Relaxed point defects in NaSiSe2 (P2/c)

Each is one defect in a periodic cell, named by the atoms that it adds and removes. Nearby atoms may have rearranged, and its site needn't be the most stable one. Unless it was free, the lattice is the bulk crystal's, which may come from another functional.

Na in place of one Se atom (Na13Se23Si12, charge -1), loosely relaxed in r2SCAN:
48
Lattice="-1.8562 -8.02 6.2563 8.1627 -8.02 0.0626 6.3065 8.02 6.3189" pbc="T T T"
Si 6.57 -7.011 1.258
Na 3.624 -4.839 1.55
Si 8.808 -7.133 1.913
Se 0.98 -1.099 2.906
Se 1.051 -5.121 2.95
Se 5.202 -7.076 3.11
Se 9.274 -5.273 3.05
Se 5.318 0.928 3.103
Se 5.228 -2.869 3.292
Si 5.878 -8.971 4.43
Si 5.677 -0.98 4.356
Na 2.68 -3.192 4.626
Na 6.771 -5.022 4.72
Na 10.7 -3.211 4.726
Na 6.662 3.067 4.726
Na 6.795 -12.81 4.784
Si 8.123 -8.588 5.112
Si 7.854 -1.036 5.173
Se 8.41 -10.737 6.138
Se 8.235 5.185 6.148
Se 0.093 -7.019 6.177
Se 4.442 -8.913 6.28
Se 8.263 -2.93 6.26
Se 4.312 -0.962 6.282
Se 12.346 -0.898 6.288
Se 4.292 -13.154 6.409
Se 8.276 0.922 6.386
Se 4.14 2.835 6.387
Se 4.342 -5.165 6.476
Si 4.712 1.002 7.479
Si 5.016 -7.019 7.558
Na 1.72 -4.907 7.7
Na 5.934 -11.061 7.85
Na 9.73 -8.847 7.789
Na 5.677 4.937 7.804
Na 5.83 -3.144 7.936
Na 9.797 -4.703 8.078
Si 7.321 -6.917 8.198
Si 6.917 0.992 8.243
Se 11.492 -7.015 9.433
Se 3.203 -2.754 9.487
Se 7.316 -0.946 9.462
Se 7.334 -8.959 9.578
Se 7.317 -5.062 9.555
Se 11.531 -2.815 9.665
Si 3.722 -0.928 10.653
Na 9.016 -3.082 11.092
Si 5.956 -0.955 11.338

Na in place of one Se atom (Na13Se23Si12, charge +2, atomic moments summing to 0.4 μB), relaxed in r2SCAN:
48
Lattice="-1.8562 -8.02 6.2563 8.1627 -8.02 0.0626 6.3065 8.02 6.3189" pbc="T T T"
Si 6.608 -6.963 1.302
Na 3.592 -4.895 1.52
Si 8.852 -7.148 1.947
Se 1.054 -5.197 2.949
Se 5.206 -7.02 3.132
Se 5.116 -2.802 3.212
Se 1.093 -0.989 3.231
Se 5.226 1 3.16
Si 5.583 -8.975 4.345
Si 5.625 -0.987 4.353
Na 2.638 -3.382 4.644
Na 6.75 -12.958 4.7
Na 6.521 -4.871 4.763
Na 2.662 0.925 4.805
Na 6.785 3.115 4.783
Na 10.917 -2.672 4.962
Si 7.778 -9.018 5.132
Si 7.839 -1 5.076
Se 8.303 -2.952 6.038
Se 8.275 -10.892 6.2
Se 4.177 -8.898 6.197
Se 8.353 5.206 6.243
Se 0.198 -7.029 6.314
Se 8.194 -7.028 6.284
Se 4.275 -1.014 6.273
Se 8.3 0.905 6.327
Se 12.614 -0.901 6.415
Se 4.189 2.776 6.392
Se 4.366 -13.115 6.47
Se 4.222 -5.095 6.473
Si 4.675 -7.012 7.47
Si 4.714 0.925 7.542
Na 5.703 -10.882 7.786
Na 1.773 -4.653 7.811
Na 5.823 4.883 7.84
Na 9.866 -4.688 7.944
Na 5.864 -3.095 7.931
Si 6.89 -7.009 8.246
Si 6.953 0.921 8.22
Se 7.33 -8.967 9.429
Se 7.384 -5.174 9.351
Se 11.49 -7.065 9.457
Se 7.458 -0.969 9.481
Se 3.346 -2.825 9.629
Se 11.481 -2.828 9.577
Si 3.86 -0.926 10.648
Na 8.993 -3.25 11.067
Si 6.089 -0.976 11.353

Si in place of one Na atom (Na11Se24Si13, charge +1), loosely relaxed in r2SCAN:
48
Lattice="-1.8562 -8.02 6.2563 8.1627 -8.02 0.0626 6.3065 8.02 6.3189" pbc="T T T"
Si 6.584 -7.049 1.306
Na 3.589 -4.753 1.567
Si 8.806 -7.06 1.971
Se 1.081 -5.162 2.963
Se 9.118 -5.042 2.972
Se 5.203 0.909 3.124
Se 5.191 -7.026 3.151
Se 5.388 -2.902 3.248
Se 1.151 -0.885 3.237
Si 5.645 -8.98 4.365
Si 5.726 -0.982 4.377
Na 6.774 -12.959 4.639
Na 2.701 -3.284 4.707
Na 10.857 -3.199 4.832
Na 6.777 3.073 4.766
Na 6.763 -4.96 4.873
Si 7.85 -8.969 5.123
Si 7.921 -0.98 5.151
Se 8.224 -10.895 6.198
Se 8.349 -2.854 6.249
Se 4.314 -1.015 6.226
Se 8.333 5.203 6.208
Se 4.311 -9.011 6.268
Se 0.158 -7.023 6.307
Se 12.394 -0.835 6.269
Se 8.339 -7.089 6.388
Se 4.268 -5.199 6.448
Se 8.368 0.965 6.358
Se 4.265 2.807 6.39
Se 4.421 -13.055 6.552
Si 4.738 -7.079 7.523
Si 4.735 0.936 7.475
Na 5.828 4.955 7.823
Si 5.828 -11.311 7.896
Na 9.93 -4.796 7.921
Na 1.788 -4.735 7.866
Na 5.849 -3.107 7.925
Si 6.961 0.963 8.209
Si 6.959 -7.075 8.26
Se 11.507 -7.069 9.406
Se 7.423 -5.217 9.368
Se 7.385 -9.02 9.493
Se 7.388 -0.931 9.502
Se 3.356 -2.846 9.605
Se 11.518 -2.82 9.572
Si 3.81 -0.934 10.622
Na 8.983 -3.152 10.986
Si 6.024 -0.944 11.38

Si in place of one Na atom (Na11Se24Si13, charge +3), loosely relaxed in r2SCAN:
48
Lattice="-1.8562 -8.02 6.2563 8.1627 -8.02 0.0626 6.3065 8.02 6.3189" pbc="T T T"
Si 6.598 -6.884 1.348
Na 3.591 -4.749 1.382
Si 8.804 -6.954 2.007
Se 1.026 -5.091 2.753
Se 9.072 -4.832 2.99
Se 5.695 -2.927 3.063
Se 5.193 0.836 3.146
Se 5.177 -6.9 3.187
Se 1.133 -0.8 3.289
Si 5.585 -8.952 4.274
Si 5.788 -1.024 4.374
Na 6.749 -12.984 4.454
Na 2.618 -3.638 4.694
Na 6.835 3.032 4.835
Na 6.772 -4.967 5
Si 7.745 -8.921 5.109
Na 10.906 -3.106 5.065
Si 7.953 -1.079 5.191
Se 4.346 -1.21 6.173
Se 12.3 -0.532 6.216
Se 4.219 2.659 6.235
Se 8.356 5.29 6.232
Se 7.887 -10.908 6.317
Se 4.405 -9.155 6.324
Se 8.418 0.886 6.334
Se 8.335 -7.135 6.417
Se 0.189 -6.93 6.385
Se 8.35 -2.898 6.361
Se 4.255 -5.241 6.522
Se 4.582 -12.813 6.576
Si 4.745 0.834 7.357
Si 4.707 -7.149 7.554
Na 5.731 4.992 7.614
Si 5.908 -11.192 7.936
Na 9.957 -4.957 7.93
Na 1.849 -4.623 8.08
Na 5.871 -3.15 8.084
Si 6.934 -7.163 8.25
Si 6.953 0.934 8.154
Se 11.529 -7.126 9.283
Se 7.268 -9.284 9.352
Se 11.478 -2.751 9.435
Se 7.478 -5.415 9.464
Se 7.41 -0.858 9.558
Se 3.374 -2.827 9.801
Si 3.828 -0.844 10.668
Na 8.935 -3.04 10.861
Si 6.04 -0.848 11.433

Si in place of one Na atom (Na11Se24Si13, charge -1), loosely relaxed in r2SCAN:
48
Lattice="-1.8562 -8.02 6.2563 8.1627 -8.02 0.0626 6.3065 8.02 6.3189" pbc="T T T"
Si 7.091 -7.04 1.415
Na 3.729 -4.876 1.624
Si 1.233 0.955 2.098
Se 1.092 -5.09 2.8
Se 9.061 -4.791 2.997
Se 5.467 -7.057 3.139
Se 5.228 0.903 3.13
Se 5.105 -2.944 3.426
Se 0.941 -1.546 3.419
Si 5.583 -9.007 4.409
Si 5.62 -1.027 4.383
Na 6.753 -12.868 4.537
Na 6.793 3.161 4.74
Na 2.546 -3.446 4.83
Na 10.817 -3.091 4.775
Na 6.785 -4.941 4.865
Si 7.852 -0.966 5.094
Si 7.762 -9.248 5.193
Se 0.143 -6.81 5.93
Se 4.015 -8.82 6.103
Se 4.24 -0.942 6.248
Se 8.386 5.33 6.178
Se 8.328 -2.785 6.261
Se 12.584 -0.76 6.328
Se 8.269 0.991 6.281
Se 4.236 2.85 6.343
Se 8.294 -7.248 6.368
Se 8.029 -11.064 6.506
Se 4.282 -5.13 6.528
Se 4.625 -13.063 6.656
Si 4.702 -7.092 7.481
Si 4.705 0.989 7.466
Na 9.889 -4.863 7.823
Na 5.74 4.994 7.765
Si 5.909 -11.272 7.909
Na 5.811 -3.024 7.892
Na 1.724 -4.962 7.959
Si 6.93 -7.085 8.227
Si 6.936 0.987 8.174
Se 7.386 -5.164 9.26
Se 11.496 -7.035 9.398
Se 7.424 -0.937 9.371
Se 7.457 -8.911 9.56
Se 3.345 -2.796 9.585
Se 11.376 -2.812 9.555
Si 3.883 -0.905 10.627
Na 8.995 -3.305 11.051
Si 6.117 -0.812 11.295

Si in place of one Na atom (Na11Se24Si13, charge +2, atomic moments summing to 0.6 μB), loosely relaxed in r2SCAN:
48
Lattice="-1.8562 -8.02 6.2563 8.1627 -8.02 0.0626 6.3065 8.02 6.3189" pbc="T T T"
Si 6.597 -6.974 1.33
Na 3.578 -4.734 1.455
Si 8.814 -7.011 1.983
Se 1.041 -5.112 2.844
Se 9.069 -4.941 2.988
Se 5.185 0.846 3.126
Se 5.188 -6.961 3.158
Se 5.548 -2.957 3.175
Se 1.167 -0.824 3.265
Si 5.632 -8.967 4.307
Si 5.764 -1.017 4.373
Na 6.762 -12.958 4.521
Na 2.624 -3.564 4.73
Na 6.801 3.044 4.788
Na 6.755 -4.977 4.962
Na 10.892 -3.11 4.985
Si 7.815 -8.95 5.113
Si 7.942 -1.034 5.173
Se 8.085 -10.911 6.224
Se 4.326 -1.121 6.193
Se 8.346 5.262 6.209
Se 4.339 -9.05 6.251
Se 0.174 -6.956 6.335
Se 8.346 -2.878 6.317
Se 12.358 -0.691 6.252
Se 4.226 2.734 6.295
Se 8.334 -7.117 6.413
Se 8.381 0.919 6.352
Se 4.259 -5.212 6.517
Se 4.514 -12.941 6.568
Si 4.733 0.888 7.395
Si 4.726 -7.123 7.541
Na 5.765 4.977 7.702
Na 9.936 -4.896 7.931
Si 5.835 -11.305 7.952
Na 1.809 -4.628 8.007
Na 5.877 -3.126 8.019
Si 6.945 0.956 8.178
Si 6.948 -7.126 8.271
Se 11.525 -7.091 9.336
Se 7.347 -9.147 9.446
Se 7.456 -5.314 9.425
Se 11.499 -2.779 9.482
Se 7.416 -0.876 9.53
Se 3.375 -2.824 9.701
Si 3.824 -0.876 10.644
Na 8.96 -3.063 10.902
Si 6.04 -0.879 11.397

Si in place of one Se atom (Na12Se23Si13, charge +2), loosely relaxed in r2SCAN:
48
Lattice="-1.8562 -8.02 6.2563 8.1627 -8.02 0.0626 6.3065 8.02 6.3189" pbc="T T T"
Si 6.646 -7.517 1.349
Na 3.634 -4.775 1.637
Si 9.092 -5.427 1.847
Si 8.805 -7.709 2.095
Se 1.1 -5.129 2.969
Se 5.195 0.985 3.133
Se 5.292 -7.127 3.164
Se 5.203 -2.843 3.321
Se 1.241 -1.271 3.489
Si 5.641 -0.938 4.39
Si 5.688 -9.028 4.471
Na 6.916 -12.899 4.617
Na 10.83 -3.281 4.686
Na 6.703 -4.935 4.805
Na 2.719 -3.419 4.819
Na 6.764 3.097 4.761
Si 7.878 -0.932 5.114
Si 7.885 -9.043 5.295
Se 8.344 -2.882 6.08
Se 12.009 -0.787 6.065
Se 8.248 5.242 6.23
Se 4.246 -8.926 6.277
Se 4.271 -0.943 6.259
Se 4.202 2.874 6.348
Se 8.263 -10.907 6.446
Se 8.356 -7.046 6.388
Se 4.335 -5.168 6.412
Se 8.314 0.956 6.411
Se 0.304 -7.239 6.594
Se 5.176 -13.354 6.906
Si 4.748 -7.021 7.547
Si 4.67 1.015 7.454
Na 5.86 -3.05 7.84
Na 5.745 4.89 7.817
Na 9.906 -4.657 7.922
Na 1.999 -4.594 7.871
Na 5.792 -10.612 8.037
Si 6.876 1.023 8.221
Si 6.978 -6.967 8.278
Se 11.475 -6.977 9.413
Se 7.394 -5.08 9.352
Se 7.235 -0.899 9.498
Se 7.478 -8.839 9.567
Se 3.388 -2.793 9.559
Se 11.533 -2.87 9.694
Si 3.641 -0.871 10.611
Na 8.88 -2.894 10.887
Si 5.872 -0.95 11.367

Si in place of one Se atom (Na12Se23Si13, charge +4), loosely relaxed in r2SCAN:
48
Lattice="-1.8562 -8.02 6.2563 8.1627 -8.02 0.0626 6.3065 8.02 6.3189" pbc="T T T"
Si 6.777 -7.189 1.393
Na 3.483 -4.693 1.636
Si 9.023 -7.261 2.024
Se 0.995 -5.16 3.024
Se 5.475 -6.882 3.248
Se 5.156 0.809 3.151
Se 5.141 -2.998 3.452
Se 1.442 -0.757 3.548
Si 5.629 -8.953 4.369
Si 5.588 -1.072 4.479
Na 6.75 3.039 4.78
Na 2.672 -3.647 4.87
Na 10.856 -3.022 5.045
Na 6.778 -4.87 5.067
Si 7.835 -8.961 5.196
Si 7.809 -0.991 5.244
Se 4.244 -8.951 6.196
Se 8.377 5.311 6.215
Se 0.332 -7.097 6.306
Se 8.318 -2.846 6.347
Se 4.181 -1.036 6.306
Se 12.468 -0.858 6.346
Se 8.236 0.996 6.379
Se 4.175 2.813 6.393
Se 4.999 -13.168 6.521
Se 4.345 -5.231 6.529
Se 8.262 -11.092 6.641
Se 8.447 -7.334 6.625
Si 7.23 -13.117 7.107
Si 4.606 0.926 7.466
Si 4.739 -7.117 7.596
Na 5.876 4.91 7.668
Na 9.855 -4.801 7.89
Na 5.788 -3.089 7.965
Na 5.569 -10.58 8.155
Na 2.113 -4.841 8.205
Si 6.838 0.994 8.207
Si 6.936 -7.12 8.426
Se 11.295 -7.139 9.345
Se 7.405 -5.196 9.386
Se 11.487 -2.64 9.402
Se 7.399 -0.921 9.402
Se 7.409 -8.989 9.703
Se 3.33 -2.852 9.725
Na 12.836 -4.933 10.289
Si 3.762 -0.887 10.601
Na 8.939 -3.028 10.821
Si 6.016 -0.995 11.2

Si in place of one Se atom (Na12Se23Si13, charge -2), relaxed in r2SCAN:
48
Lattice="-1.8562 -8.02 6.2563 8.1627 -8.02 0.0626 6.3065 8.02 6.3189" pbc="T T T"
Si 6.579 -7.045 1.277
Na 3.632 -4.808 1.624
Si 8.804 -7.097 1.991
Se 1.097 -5.2 3.027
Se 9.249 -5.182 3.008
Se 5.2 -7.108 3.123
Se 1.016 -1.011 3.109
Se 5.198 0.925 3.127
Se 5.226 -2.864 3.346
Si 5.768 -9.018 4.428
Si 5.672 -0.95 4.393
Na 2.686 -3.174 4.732
Na 6.75 3.035 4.731
Na 6.746 -12.919 4.757
Na 6.746 -5.01 4.829
Na 10.74 -3.238 4.781
Si 7.895 -0.989 5.107
Si 7.962 -8.805 5.244
Se 8.332 -10.888 6.127
Se 8.332 5.161 6.199
Se 4.323 -8.959 6.258
Se 0.121 -7.057 6.27
Si 8.539 -6.897 6.305
Se 8.276 -2.843 6.261
Se 4.301 -0.976 6.288
Se 12.447 -0.949 6.32
Se 4.269 -13.184 6.442
Se 8.305 0.961 6.366
Se 4.204 -5.177 6.476
Se 4.306 2.854 6.456
Si 4.85 -7.045 7.535
Si 4.723 0.957 7.514
Na 1.7 -4.727 7.797
Na 5.888 -11.042 7.87
Na 9.847 -4.847 7.925
Na 5.834 -3.169 7.902
Na 5.82 4.924 7.907
Si 7.135 -7.005 8.064
Si 6.945 0.957 8.235
Se 7.343 -5.179 9.419
Se 7.398 -8.982 9.534
Se 11.532 -7.064 9.472
Se 7.351 -0.975 9.488
Se 3.318 -2.864 9.587
Se 11.507 -2.857 9.616
Si 3.792 -0.978 10.643
Na 8.986 -3.254 10.983
Si 6.007 -0.98 11.382

Si in place of one Se atom (Na12Se23Si13, charge +1, atomic moments summing to 0.4 μB), relaxed in r2SCAN:
48
Lattice="-1.8562 -8.02 6.2563 8.1627 -8.02 0.0626 6.3065 8.02 6.3189" pbc="T T T"
Se 6.951 -5.232 0.758
Si 6.695 -7.45 1.34
Na 3.684 -4.715 1.625
Si 8.896 -7.463 1.977
Si 8.65 -5.216 2.551
Se 1.158 -5.167 3.026
Se 5.26 -7.212 3.13
Se 5.189 0.98 3.11
Se 5.226 -2.816 3.339
Se 1.293 -1.118 3.382
Si 5.734 -9.071 4.435
Si 5.655 -0.915 4.401
Na 10.688 -3.307 4.595
Na 6.7 3.086 4.691
Na 6.985 -13.013 4.791
Na 2.706 -3.285 4.825
Na 6.677 -4.895 4.853
Si 7.889 -0.888 5.133
Si 7.946 -9.025 5.216
Se 12.161 -0.889 6.117
Se 8.274 5.071 6.136
Se 8.326 -2.796 6.174
Se 4.29 -8.943 6.253
Se 0.266 -7.28 6.333
Se 4.279 -0.906 6.264
Se 8.332 -10.862 6.39
Se 8.343 -7.025 6.358
Se 4.258 -5.173 6.405
Se 8.313 1.022 6.385
Se 4.221 2.885 6.387
Si 4.738 -7.024 7.515
Si 4.701 1.03 7.499
Na 1.749 -4.87 7.775
Na 5.779 -3.059 7.819
Na 9.929 -4.682 7.92
Na 5.83 4.884 7.863
Na 5.856 -10.552 8.032
Si 6.971 -6.962 8.246
Si 6.921 1.017 8.236
Se 7.375 -5.062 9.293
Se 7.253 -0.98 9.407
Se 11.525 -7.024 9.468
Se 3.268 -2.852 9.474
Se 7.497 -8.799 9.581
Se 11.6 -2.975 9.752
Si 3.713 -0.992 10.585
Na 8.929 -2.914 10.88
Si 5.948 -1.062 11.334

Si in place of one Se atom (Na12Se23Si13, charge +3, atomic moments summing to 0.5 μB), relaxed in r2SCAN:
48
Lattice="-1.8562 -8.02 6.2563 8.1627 -8.02 0.0626 6.3065 8.02 6.3189" pbc="T T T"
Si 6.742 -7.315 1.419
Na 3.565 -4.69 1.594
Si 8.943 -7.48 2.126
Se 1.057 -5.115 2.937
Se 5.163 0.883 3.148
Se 5.381 -6.976 3.223
Se 5.154 -2.937 3.413
Se 1.274 -1.127 3.505
Na 6.743 -12.887 4.286
Si 5.636 -8.986 4.424
Si 5.602 -1.015 4.449
Na 2.672 -3.581 4.836
Na 6.745 3.047 4.773
Na 10.856 -3.095 4.92
Na 6.763 -4.906 4.955
Si 7.838 -0.97 5.178
Si 7.82 -9.061 5.275
Se 4.192 -8.924 6.221
Se 8.33 -2.86 6.234
Se 12.286 -0.827 6.249
Se 8.319 5.249 6.193
Se 4.22 -0.988 6.3
Se 8.292 0.975 6.373
Se 4.18 2.836 6.355
Se 8.244 -11.046 6.495
Se 0.319 -7.198 6.473
Se 8.376 -7.195 6.491
Se 4.351 -5.187 6.49
Se 5.093 -13.242 6.693
Si 7.291 -13.208 7.504
Si 4.645 0.976 7.461
Si 4.73 -7.073 7.574
Na 5.789 4.932 7.696
Na 9.872 -4.782 7.908
Na 5.838 -3.064 7.928
Na 5.609 -10.571 8.093
Na 2.109 -4.727 8.099
Si 6.873 1.019 8.188
Si 6.948 -7.062 8.347
Se 11.415 -7.023 9.401
Se 7.39 -5.164 9.379
Se 7.347 -0.886 9.448
Se 11.497 -2.734 9.515
Se 7.432 -8.943 9.622
Se 3.36 -2.796 9.655
Si 3.729 -0.856 10.621
Na 8.913 -2.977 10.829
Si 5.972 -0.978 11.275

Si in place of one Se atom (Na12Se23Si13, charge -1, atomic moments summing to 0.3 μB), loosely relaxed in r2SCAN:
48
Lattice="-1.8562 -8.02 6.2563 8.1627 -8.02 0.0626 6.3065 8.02 6.3189" pbc="T T T"
Si 6.582 -7.055 1.265
Na 3.617 -4.8 1.607
Si 8.805 -7.101 1.984
Se 1.091 -5.19 3.025
Se 5.218 -7.076 3.138
Se 9.246 -5.209 3.055
Se 1.028 -1.027 3.102
Se 5.218 0.953 3.13
Se 5.213 -2.831 3.314
Si 5.726 -8.995 4.418
Si 5.655 -0.943 4.398
Na 2.689 -3.186 4.721
Na 6.756 3.067 4.743
Na 6.756 -12.938 4.759
Na 6.755 -4.921 4.757
Na 10.782 -3.252 4.776
Si 7.878 -0.973 5.11
Si 7.943 -8.876 5.185
Se 8.344 -10.878 6.161
Se 8.297 -2.845 6.225
Se 8.325 5.174 6.194
Se 4.311 -8.964 6.266
Se 0.132 -7.062 6.279
Se 4.273 -0.967 6.277
Se 12.425 -0.96 6.331
Se 4.27 -13.191 6.443
Si 8.58 -6.992 6.38
Se 4.27 -5.181 6.45
Se 8.294 0.952 6.376
Se 4.293 2.863 6.442
Si 4.811 -7.053 7.538
Si 4.721 0.97 7.503
Na 1.728 -4.755 7.808
Na 5.877 -11.08 7.861
Na 9.873 -4.784 7.939
Na 5.837 -3.141 7.909
Na 5.825 4.92 7.887
Si 7.077 -7.051 8.166
Si 6.936 0.958 8.253
Se 11.519 -7.075 9.45
Se 7.355 -5.187 9.413
Se 7.388 -8.993 9.511
Se 7.37 -0.976 9.487
Se 3.323 -2.852 9.576
Se 11.52 -2.844 9.633
Si 3.779 -0.972 10.653
Na 8.983 -3.246 11.01
Si 6.005 -0.973 11.369

Se in place of one Na atom (Na11Se25Si12, charge +1), relaxed in r2SCAN:
48
Lattice="-1.8562 -8.02 6.2563 8.1627 -8.02 0.0626 6.3065 8.02 6.3189" pbc="T T T"
Si 6.529 -7.097 1.194
Na 3.616 -4.744 1.603
Si 8.744 -7.056 1.931
Se 9.077 -5.15 2.944
Se 1.127 -5.18 3.036
Se 5.137 -7.101 3.069
Se 0.994 -0.935 3.168
Se 5.13 0.941 3.217
Se 5.197 -2.842 3.312
Si 5.583 -8.974 4.374
Si 5.729 -0.983 4.393
Na 6.783 -4.913 4.614
Na 10.787 -3.767 4.648
Na 2.606 -2.971 4.622
Na 6.763 -13.021 4.77
Na 6.907 2.838 4.922
Si 7.796 -8.94 5.11
Si 7.958 -1.011 5.108
Se 8.394 -2.928 6.125
Se 8.226 -10.837 6.191
Se 4.136 -8.872 6.214
Se 12.391 -1.014 6.246
Se 8.256 5.151 6.214
Se 4.199 -13.261 6.344
Se 0.185 -7.078 6.319
Se 8.21 -7.003 6.339
Se 4.4 -0.978 6.294
Se 8.439 0.852 6.442
Se 4.319 2.837 6.5
Se 4.268 -5.081 6.588
Si 4.812 0.941 7.521
Si 4.654 -7.131 7.652
Se 2.587 -3.769 7.676
Na 5.711 -11.103 7.775
Na 6.075 -3.016 7.889
Na 5.807 4.939 7.93
Na 9.913 -4.743 7.954
Si 6.926 -7.083 8.267
Si 7.021 0.949 8.289
Se 11.472 -7.17 9.362
Se 7.358 -5.206 9.351
Se 7.432 -9.009 9.457
Se 7.438 -0.969 9.548
Se 11.472 -2.881 9.689
Se 3.449 -3.092 9.859
Si 3.835 -0.905 10.664
Na 8.932 -3.283 11.072
Si 6.052 -0.957 11.41

Se in place of one Na atom (Na11Se25Si12, charge +3), loosely relaxed in r2SCAN:
48
Lattice="-1.8562 -8.02 6.2563 8.1627 -8.02 0.0626 6.3065 8.02 6.3189" pbc="T T T"
Si 6.587 -7.003 1.36
Na 3.545 -4.773 1.4
Si 8.818 -7.037 1.962
Se 1.047 -5.117 2.818
Se 9.063 -4.963 3.013
Se 5.192 0.85 3.135
Se 5.185 -6.97 3.193
Se 5.519 -2.959 3.189
Se 1.218 -0.788 3.297
Si 5.664 -8.98 4.315
Si 5.757 -1 4.391
Na 6.786 -12.989 4.504
Na 2.62 -3.536 4.697
Na 6.811 3.057 4.816
Na 6.758 -4.992 5.001
Na 10.91 -3.116 5.012
Si 7.845 -8.935 5.123
Si 7.937 -1.04 5.184
Se 8.13 -10.921 6.208
Se 4.304 -1.142 6.184
Se 12.295 -0.634 6.211
Se 8.337 5.279 6.23
Se 4.384 -9.085 6.304
Se 0.181 -6.946 6.332
Se 8.344 -2.89 6.306
Se 8.389 0.909 6.342
Se 4.22 2.71 6.263
Se 8.362 -7.116 6.433
Se 4.501 -12.972 6.548
Se 4.244 -5.24 6.485
Si 4.724 0.878 7.385
Si 4.735 -7.105 7.563
Na 5.757 4.954 7.682
Se 5.842 -11.184 7.924
Na 9.958 -4.865 7.933
Na 1.836 -4.638 8.007
Na 5.845 -3.113 8.025
Si 6.939 0.949 8.165
Si 6.958 -7.105 8.271
Se 11.507 -7.098 9.313
Se 7.357 -9.141 9.441
Se 7.462 -5.314 9.439
Se 11.517 -2.793 9.513
Se 7.381 -0.882 9.527
Se 3.359 -2.834 9.723
Si 3.809 -0.872 10.634
Na 8.923 -3.013 10.861
Si 6.018 -0.876 11.404

Se in place of one Na atom (Na11Se25Si12, charge -1), loosely relaxed in r2SCAN:
48
Lattice="-1.8562 -8.02 6.2563 8.1627 -8.02 0.0626 6.3065 8.02 6.3189" pbc="T T T"
Si 6.521 -7.111 1.152
Na 3.667 -4.611 1.585
Si 8.729 -7.249 1.862
Se 5.165 -7.057 3.04
Se 1.155 -5.102 2.952
Se 8.895 -5.364 3.094
Se 1.037 -1.076 3.112
Se 5.203 0.876 3.144
Se 5.192 -2.898 3.389
Si 5.607 -8.966 4.326
Si 5.716 -0.988 4.394
Na 6.765 3.077 4.64
Na 6.882 -12.881 4.791
Na 11.012 -3.039 4.762
Na 6.648 -4.902 4.894
Si 7.814 -8.977 5.045
Na 2.621 -3.48 5.065
Si 7.938 -0.987 5.097
Se 8.359 5.177 6.146
Se 4.241 -8.953 6.212
Se 8.436 -2.86 6.177
Se 12.455 -0.984 6.194
Se 4.275 -13.234 6.332
Se 8.28 -10.75 6.264
Se 8.25 -7.036 6.3
Se 4.389 -0.991 6.308
Se 8.383 0.954 6.336
Se 0.26 -7.053 6.368
Se 4.322 2.804 6.361
Se 4.36 -5.151 6.539
Si 4.724 -7.07 7.538
Si 4.823 0.968 7.488
Na 5.785 -11.106 7.845
Na 9.959 -4.892 7.831
Na 5.814 4.896 7.79
Na 6.024 -3.066 7.911
Si 6.952 -7.109 8.233
Si 7.034 1.005 8.231
Se 1.021 -4.63 8.768
Se 7.47 -5.247 9.328
Se 11.646 -6.974 9.446
Se 3.575 -2.743 9.436
Se 7.417 -9.04 9.45
Se 7.508 -0.871 9.535
Se 11.5 -2.849 9.575
Si 3.919 -0.915 10.576
Na 8.991 -3.249 10.958
Si 6.094 -0.903 11.394

Se in place of one Na atom (Na11Se25Si12, charge -3), loosely relaxed in r2SCAN:
48
Lattice="-1.8562 -8.02 6.2563 8.1627 -8.02 0.0626 6.3065 8.02 6.3189" pbc="T T T"
Si 6.549 -7.047 1.059
Na 3.65 -5.568 1.653
Si 8.755 -7.009 1.786
Se 9.156 -5.004 2.656
Se 1.075 -5.227 2.931
Se 5.518 -7.157 3.029
Se 5.24 0.746 3.013
Se 1.076 -0.793 3.091
Se 5.096 -3.036 3.305
Si 5.673 -1.127 4.274
Na 10.791 -3.386 4.616
Na 6.709 3.033 4.65
Na 6.794 -5.015 4.653
Na 2.897 -3.912 4.731
Si 5.614 -9.284 4.955
Si 7.923 -1.055 4.992
Si 7.948 -8.923 5.119
Se 3.669 -8.032 5.389
Na 6.629 -12.424 5.828
Se 0.774 -2.663 5.995
Se 8.379 -2.91 6.131
Se 0.204 -7.092 6.167
Se 4.347 -1.029 6.196
Se 8.286 5.151 6.158
Se 12.513 -1.099 6.299
Se 8.115 0.893 6.283
Se 8.374 -6.984 6.383
Se 4.196 2.823 6.445
Na 2.995 -10.648 6.569
Se 4.43 -5.121 6.77
Se 5.629 -9.873 7.225
Si 4.786 -7.393 7.372
Si 4.649 0.9 7.469
Na 1.8 -4.859 7.811
Na 5.944 -3.075 7.884
Na 5.848 4.955 8.007
Si 6.957 -7.018 8.242
Si 6.841 0.916 8.219
Na 9.946 -4.549 8.265
Se 11.422 -7.173 9.377
Se 7.375 -5.139 9.356
Se 7.362 -1.011 9.396
Se 3.381 -2.919 9.486
Se 7.703 -8.764 9.687
Se 11.699 -2.982 9.879
Si 3.773 -1.037 10.584
Si 6.004 -1.008 11.294
Se 10.224 -5.447 12.323

Se in place of one Na atom (Na11Se25Si12, charge +2, atomic moments summing to 0.7 μB), loosely relaxed in r2SCAN:
48
Lattice="-1.8562 -8.02 6.2563 8.1627 -8.02 0.0626 6.3065 8.02 6.3189" pbc="T T T"
Si 6.745 -6.998 1.408
Na 3.578 -4.843 1.465
Si 8.97 -7.157 2.073
Se 1.048 -5.128 2.843
Se 5.189 0.9 3.079
Se 5.266 -6.978 3.164
Se 5.455 -2.92 3.213
Se 9.375 -5.304 3.253
Se 1.073 -1.108 3.253
Si 5.603 -8.973 4.351
Si 5.726 -0.935 4.372
Na 6.816 -12.97 4.598
Na 6.775 3.081 4.74
Na 2.502 -3.52 4.774
Na 6.84 -4.996 4.914
Na 10.896 -3.073 4.92
Si 7.912 -0.988 5.146
Si 7.794 -9.033 5.16
Se 4.115 -8.845 6.121
Se 4.27 -1.062 6.167
Se 12.39 -0.613 6.245
Se 8.343 5.204 6.186
Se 8.096 -10.95 6.314
Se 8.344 -2.842 6.256
Se 8.36 0.959 6.312
Se 4.233 2.766 6.286
Se 8.357 -7.154 6.391
Se 0.266 -7.051 6.37
Se 4.281 -5.073 6.498
Se 4.56 -12.955 6.629
Si 4.727 0.922 7.394
Si 4.697 -7.031 7.455
Na 5.747 4.954 7.71
Na 9.936 -4.86 7.894
Se 5.698 -11.185 8.022
Na 1.806 -4.633 8.006
Na 5.863 -3.063 7.977
Si 6.919 -7.095 8.201
Si 6.943 0.956 8.16
Se 7.287 -9.099 9.409
Se 11.545 -7.053 9.35
Se 7.427 -5.293 9.366
Se 7.398 -0.9 9.488
Se 11.494 -2.813 9.554
Se 3.366 -2.781 9.669
Si 3.852 -0.858 10.64
Na 8.933 -3.086 10.877
Si 6.066 -0.914 11.395
